Relaxed surfaces of Ag2Ga2Te3Se (C2)

Miller indices refer to the conventional cell with roughly a = 13.5 Å, b = 6.4 Å, c = 6.3 Å, beta = 116.9°. A slab's termination, or an adsorbate's site, needn't be the most stable one. Unless it was free, the lattice is the bulk crystal's, which may come from another functional.

A (101) slab (8 Ag, 8 Ga, 4 Se and 12 Te atoms), relaxed in r2SCAN+rVV10 with the first 16 atoms held:
32
Lattice="6.2912 0 0 0 16.9383 0 0 0 21.0697" pbc="T T F"
Ga 3.013 8.738 9.442
Te 1.482 10.858 9.39
Ag 3.153 13.053 9.351
Te 1.482 2.527 9.528
Ga 3.013 4.648 9.476
Se 1.683 6.693 9.459
Te 1.339 15.162 9.459
Ag 3.153 0.333 9.567
Te 4.628 4.62 11.541
Ag 0.007 6.815 11.502
Se 4.828 0.455 11.61
Ga 6.159 2.5 11.593
Te 4.485 8.924 11.61
Ga 6.159 15.348 11.627
Ag 0.007 11.033 11.719
Te 4.628 13.227 11.679
Te 4.31 0.086 6.99
Te 4.161 4.571 7.172
Se 4.703 12.983 7.164
Te 4.48 8.824 7.263
Ag 5.544 2.344 7.928
Ga 5.576 15.111 7.891
Ga 5.644 10.972 7.962
Ag 5.806 6.489 8.09
Ag 2.66 0.659 12.98
Ag 2.398 4.803 13.142
Ga 2.499 13.114 13.108
Ga 2.43 8.975 13.179
Te 1.334 15.262 13.807
Te 1.016 2.577 13.898
Se 1.557 11.103 13.906
Te 1.164 7.061 14.08

A (101) slab with H added as an adsorbate (8 Ag, 8 Ga, 1 H, 4 Se and 12 Te atoms, net moment 0.9 μB), relaxed in r2SCAN+rVV10 with the first 16 atoms held:
33
Lattice="6.2912 0 0 0 16.9383 0 0 0 21.0697" pbc="T T F"
Te 4.31 0.086 5.74
Te 4.161 4.571 5.922
Se 4.703 12.983 5.914
Te 4.48 8.824 6.013
Ga 5.576 15.111 6.641
Ag 5.544 2.344 6.678
Ga 5.644 10.972 6.712
Ag 5.806 6.489 6.84
Te 1.482 10.858 8.14
Ag 3.153 13.053 8.101
Ga 3.013 4.648 8.226
Se 1.683 6.693 8.209
Ga 3.013 8.738 8.192
Te 1.339 15.162 8.209
Ag 3.153 0.333 8.317
Te 1.482 2.527 8.278
Se 4.876 0.391 10.341
Ga 6.235 2.471 10.441
Te 4.597 4.604 10.352
Ag 0.227 6.663 10.426
Te 4.474 8.871 10.353
Te 4.605 13.229 10.389
Ag 0.011 11.038 10.518
Ga 6.234 15.295 10.479
Ag 2.744 0.597 11.781
Ag 2.398 4.92 11.945
Ga 2.455 9.111 11.974
Ga 3.05 13.187 12.517
Se 1.574 11.201 12.618
Te 1.392 15.255 12.62
Te 1.141 2.581 12.705
Te 1.209 7.154 12.956
H 3.914 13.208 13.8

A (101) slab with H added as an adsorbate (8 Ag, 8 Ga, 1 H, 4 Se and 12 Te atoms, net moment 0.3 μB), relaxed in r2SCAN+rVV10 with the first 16 atoms held:
33
Lattice="6.2912 0 0 0 16.9383 0 0 0 21.0697" pbc="T T F"
Te 4.31 0.086 5.74
Te 4.161 4.571 5.922
Se 4.703 12.983 5.914
Te 4.48 8.824 6.013
Ga 5.576 15.111 6.641
Ag 5.544 2.344 6.678
Ga 5.644 10.972 6.712
Ag 5.806 6.489 6.84
Te 1.482 10.858 8.14
Ag 3.153 13.053 8.101
Ga 3.013 4.648 8.226
Se 1.683 6.693 8.209
Ga 3.013 8.738 8.192
Te 1.339 15.162 8.209
Ag 3.153 0.333 8.317
Te 1.482 2.527 8.278
Se 4.857 0.431 10.337
Ga 6.146 2.501 10.313
Te 4.608 4.653 10.374
Ag 0.278 6.732 10.448
Te 4.452 8.937 10.377
Te 4.599 13.186 10.439
Ga 6.168 15.315 10.461
Ag 0.166 11.117 10.615
Ga 2.073 12.956 11.372
Ag 2.75 0.164 11.742
Ag 2.459 5.157 11.964
Ga 2.412 9.075 11.989
Te 1.473 2.552 12.412
Te 1.216 15.121 12.677
Se 1.632 11.077 12.902
Te 1.131 7.192 13.043
H 0.284 2.234 13.539

A (101) slab (8 Ag, 8 Ga, 4 Se and 12 Te atoms), relaxed in r2SCAN+rVV10 with the first 16 atoms held:
32
Lattice="6.2912 0 0 0 16.9383 0 0 0 21.0697" pbc="T T F"
Te 4.31 0.086 5.74
Te 4.161 4.571 5.922
Se 4.703 12.983 5.914
Te 4.48 8.824 6.013
Ga 5.576 15.111 6.641
Ag 5.544 2.344 6.678
Ga 5.644 10.972 6.712
Ag 5.806 6.489 6.84
Te 1.482 10.858 8.14
Ag 3.153 13.053 8.101
Ga 3.013 4.648 8.226
Se 1.683 6.693 8.209
Ga 3.013 8.738 8.192
Te 1.339 15.162 8.209
Ag 3.153 0.333 8.317
Te 1.482 2.527 8.278
Se 4.852 0.465 10.332
Te 4.561 4.609 10.387
Ag 0.295 6.547 10.448
Te 4.498 8.823 10.351
Te 4.719 13.191 10.365
Ga 6.195 15.444 10.425
Ga 6.266 2.547 10.463
Ag 0.056 10.921 10.551
Ag 2.742 0.663 11.79
Ga 2.607 13.119 11.797
Ga 2.487 9.023 11.939
Ag 2.337 4.883 12.009
Te 1.406 15.234 12.56
Se 1.645 11.154 12.68
Te 1.078 2.561 12.759
Te 1.193 7.189 12.986
